Relaxed surfaces of In6Ni13N4Pd4Pt (P4/mmm)

Miller indices refer to the conventional cell with roughly a = 3.9 Å, c = 23.5 Å. A slab's termination, or an adsorbate's site, needn't be the most stable one. Unless it was free, the lattice is the bulk crystal's, which may come from another functional.

A (001) slab (6 In, 4 N, 13 Ni, 4 Pd and 1 Pt atoms), relaxed in r2SCAN with the first 13 atoms held:
28
Lattice="3.8652 0 0 0 3.8652 0 0 0 35.9172" pbc="T T F"
In 0 0 12.894
Ni 1.933 1.933 12.901
Ni 1.933 0 14.799
Ni 0 1.933 14.799
N 1.933 1.933 14.791
Ni 1.933 1.933 16.65
In 0 0 16.783
Pd 1.933 0 18.703
Pd 0 1.933 18.703
In 0 0 20.821
Pt 1.933 1.933 20.821
Pd 1.933 0 22.938
Pd 0 1.933 22.938
N 1.933 1.933 7.167
Ni 1.933 0 7.255
Ni 0 1.933 7.255
In 0 0 9.046
Ni 1.933 1.933 9.076
Ni 1.933 0 10.981
Ni 0 1.933 10.981
N 1.933 1.933 10.986
In 0 0 24.859
Ni 1.933 1.933 24.963
Ni 1.933 0 26.807
Ni 0 1.933 26.807
N 1.933 1.933 26.807
Ni 1.933 1.933 28.615
In 0 0 28.915

A (001) slab (6 In, 4 N, 13 Ni, 4 Pd and 1 Pt atoms), relaxed in r2SCAN with the first 13 atoms held:
28
Lattice="3.8652 0 0 0 3.8652 0 0 0 35.9268" pbc="T T F"
Ni 1.933 0 12.893
Ni 0 1.933 12.893
N 1.933 1.933 12.886
Ni 1.933 1.933 14.744
In 0 0 14.877
Pd 1.933 0 16.797
Pd 0 1.933 16.797
In 0 0 18.915
Pt 1.933 1.933 18.915
Pd 1.933 0 21.033
Pd 0 1.933 21.033
In 0 0 22.953
Ni 1.933 1.933 23.086
In 0 0 6.953
Ni 1.933 1.933 7.262
Ni 1.933 0 9.081
Ni 0 1.933 9.081
N 1.933 1.933 9.074
In 0 0 10.97
Ni 1.933 1.933 10.991
Ni 1.933 0 24.94
Ni 0 1.933 24.94
N 1.933 1.933 24.939
Ni 1.933 1.933 26.837
In 0 0 26.871
Ni 1.933 0 28.662
Ni 0 1.933 28.662
N 1.933 1.933 28.76

A (100) slab (18 In, 12 N, 39 Ni, 12 Pd and 3 Pt atoms), relaxed in r2SCAN with the first 28 atoms held:
84
Lattice="3.8652 0 0 0 23.4898 0 0 0 24.0029" pbc="T T F"
In 0 0 11.035
Ni 1.933 1.906 11.035
In 0 3.819 11.035
Ni 1.933 5.723 11.035
In 0 7.707 11.035
Pd 1.933 9.627 11.035
In 0 11.745 11.035
Pd 1.933 13.863 11.035
In 0 15.783 11.035
Ni 1.933 17.767 11.035
In 0 19.671 11.035
Ni 1.933 21.584 11.035
Ni 1.933 0 12.968
Ni 0 1.906 12.968
N 1.933 1.903 12.968
Ni 1.933 3.825 12.968
Ni 0 5.723 12.968
N 1.933 5.716 12.968
Ni 1.933 7.574 12.968
Pd 0 9.627 12.968
Pt 1.933 11.745 12.968
Pd 0 13.863 12.968
Ni 1.933 15.916 12.968
Ni 0 17.767 12.968
N 1.933 17.774 12.968
Ni 1.933 19.664 12.968
Ni 0 21.584 12.968
N 1.933 21.587 12.968
In 0 0 6.979
In 0 3.811 6.985
In 0 19.679 6.985
In 0 7.659 7.081
Pd 1.933 9.613 7.114
In 0 11.745 7.059
Pd 1.933 13.876 7.114
In 0 15.831 7.081
Ni 1.933 1.91 7.313
Ni 1.933 5.665 7.324
Ni 1.933 17.824 7.324
Ni 1.933 21.579 7.313
Pt 1.933 11.745 9.021
Ni 1.933 0 9.147
Ni 0 1.901 9.118
N 1.933 1.901 9.13
Ni 0 5.742 9.139
N 1.933 5.713 9.141
Ni 1.933 7.591 9.081
Pd 0 9.631 9.053
Pd 0 13.859 9.053
Ni 1.933 15.899 9.081
Ni 0 17.747 9.139
N 1.933 17.777 9.141
Ni 0 21.589 9.118
N 1.933 21.589 9.13
Ni 1.933 3.817 9.173
Ni 1.933 19.673 9.173
In 0 0 14.912
Ni 1.933 1.883 14.882
In 0 3.785 14.886
Ni 1.933 5.667 14.87
In 0 7.73 14.941
In 0 15.76 14.941
Ni 1.933 17.823 14.87
In 0 19.705 14.886
Ni 1.933 21.606 14.882
Pd 1.933 9.625 14.971
In 0 11.745 14.995
Pd 1.933 13.865 14.971
Ni 1.933 0 16.714
Ni 0 1.908 16.73
Ni 1.933 3.782 16.692
Ni 0 5.663 16.689
Ni 1.933 7.47 16.685
Ni 1.933 16.02 16.685
Ni 0 17.826 16.689
Ni 1.933 19.708 16.692
Ni 0 21.582 16.73
N 1.933 1.89 16.811
N 1.933 5.658 16.81
N 1.933 17.832 16.81
N 1.933 21.6 16.811
Pd 0 9.62 16.939
Pt 1.933 11.745 16.851
Pd 0 13.87 16.939

A (101) slab (18 In, 12 N, 39 Ni, 12 Pd and 3 Pt atoms), relaxed in r2SCAN with the first 35 atoms held:
84
Lattice="3.8652 0 0 0 23.8057 0 0 0 27.0009" pbc="T T F"
Ni 1.933 2.833 11.261
In 0 14.946 11.296
Ni 0 4.705 11.569
N 1.933 4.698 11.568
Ni 1.933 16.904 11.618
Ni 1.933 6.532 11.87
In 0 18.783 11.927
Pd 0 8.558 12.203
Ni 1.933 20.67 12.238
Pt 1.933 10.648 12.547
In 0 22.551 12.547
Ni 1.933 0.626 12.856
Pd 0 12.737 12.891
In 0 2.513 13.167
Ni 1.933 14.763 13.224
Ni 1.933 4.392 13.476
Ni 0 16.59 13.525
N 1.933 16.597 13.526
In 0 6.349 13.798
Ni 1.933 18.462 13.833
Pd 1.933 8.244 14.11
Ni 0 20.356 14.144
N 1.933 20.359 14.145
In 0 10.334 14.454
Ni 1.933 22.237 14.454
Ni 0 0.312 14.763
N 1.933 0.309 14.763
Pd 1.933 12.424 14.798
Ni 1.933 2.206 15.075
In 0 14.319 15.11
Ni 0 4.078 15.383
N 1.933 4.071 15.382
Ni 1.933 16.276 15.432
Ni 1.933 5.905 15.684
In 0 18.155 15.741
Pd 1.933 13.99 7.25
In 0 15.813 7.36
In 0 19.517 7.911
Ni 1.933 17.656 7.979
In 0 23.229 8.531
Ni 1.933 21.309 8.565
Pt 1.933 11.549 8.765
Pd 0 13.483 9.032
In 0 3.165 9.142
Ni 1.933 1.232 9.173
Ni 1.933 15.447 9.407
Ni 1.933 4.974 9.771
Ni 0 17.252 9.754
N 1.933 17.274 9.761
In 0 6.956 9.897
Ni 1.933 19.126 10.098
Pd 1.933 8.861 10.196
Ni 0 21.011 10.348
N 1.933 21.012 10.363
In 0 10.891 10.506
Ni 1.933 22.876 10.689
Ni 0 0.949 10.97
N 1.933 0.944 10.972
Pd 1.933 13.075 10.989
Pd 0 7.94 16.041
Ni 1.933 20.042 16.035
In 0 21.901 16.369
Pt 1.933 10.031 16.472
Ni 1.933 23.764 16.648
Pd 0 12.08 16.816
Ni 1.933 14.215 16.885
In 0 1.827 16.958
Ni 1.933 3.67 17.239
Ni 0 16.007 17.224
N 1.933 15.985 17.339
Ni 1.933 17.864 17.517
In 0 5.681 17.576
Ni 0 19.715 17.853
N 1.933 19.716 17.936
Pd 1.933 7.609 18.005
Ni 1.933 21.597 18.145
In 0 9.572 18.366
Ni 0 23.477 18.475
N 1.933 23.443 18.551
Ni 1.933 1.52 18.744
Ni 0 3.387 19.037
N 1.933 3.344 19.159
Ni 1.933 5.146 19.302
Pd 0 6.987 19.857

A (102) slab (18 In, 12 N, 39 Ni, 12 Pd and 3 Pt atoms), relaxed in r2SCAN with the first 41 atoms held:
84
Lattice="3.8652 0 0 0 24.7291 0 0 0 27.6752" pbc="T T F"
In 0 4.904 11.368
In 0 17.477 11.437
Ni 0 23.519 11.39
N 1.933 23.516 11.39
Pd 0 11.355 11.457
Ni 1.933 0.613 11.99
Pd 1.933 6.728 11.968
Ni 1.933 19.294 12.035
Ni 1.933 13.306 12.098
Ni 0 2.415 12.584
N 1.933 2.408 12.581
In 0 8.74 12.63
In 0 21.104 12.63
Ni 0 15.064 12.677
N 1.933 15.071 12.679
Ni 1.933 4.174 13.162
Ni 1.933 22.915 13.226
Pd 1.933 10.751 13.292
Ni 1.933 16.867 13.27
In 0 0.002 13.824
Pd 0 6.124 13.804
In 0 12.576 13.893
Ni 0 18.69 13.87
N 1.933 18.693 13.871
Ni 1.933 1.811 14.419
Pt 1.933 8.136 14.466
Ni 1.933 14.46 14.513
Ni 1.933 20.5 14.466
In 0 3.696 15.039
Pd 0 10.147 15.128
In 0 16.269 15.108
Ni 0 22.311 15.062
N 1.933 22.308 15.061
Pd 1.933 5.52 15.64
Ni 1.933 18.086 15.706
Ni 1.933 24.134 15.662
Ni 1.933 12.098 15.77
Ni 0 1.207 16.255
N 1.933 1.2 16.253
In 0 7.532 16.302
In 0 19.896 16.302
In 0 19.719 7.073
Ni 1.933 18.202 7.345
N 1.933 16.786 8.417
Ni 1.933 20.547 8.517
Ni 0 16.841 8.583
Ni 1.933 15.051 8.717
In 0 22.466 8.776
Pd 1.933 12.17 9.722
Ni 1.933 24.122 9.675
Ni 1.933 18.081 9.78
In 0 1.285 9.928
In 0 13.953 10.027
Pd 0 7.628 10.221
Ni 0 19.934 10.21
N 1.933 19.923 10.251
Ni 1.933 2.936 10.849
Pt 1.933 9.516 10.781
Ni 1.933 21.713 10.832
Ni 1.933 15.694 10.983
N 1.933 13.904 16.333
Ni 0 13.772 16.352
Ni 1.933 15.703 16.804
Ni 1.933 2.942 16.898
Ni 1.933 21.656 16.861
Pd 1.933 9.538 17.005
Ni 0 17.506 17.432
In 0 23.444 17.445
Pd 0 4.84 17.52
N 1.933 17.455 17.52
In 0 11.302 17.605
Ni 1.933 0.454 17.999
Ni 1.933 19.272 18.018
Pt 1.933 6.818 18.189
Ni 0 21.066 18.634
N 1.933 21 18.698
Pd 0 8.723 18.801
In 0 2.446 18.857
Ni 1.933 22.799 19.162
Pd 1.933 4.258 19.441
Ni 0 24.519 19.772
N 1.933 24.501 19.865
In 0 6.192 19.995
Ni 1.933 1.515 20.205
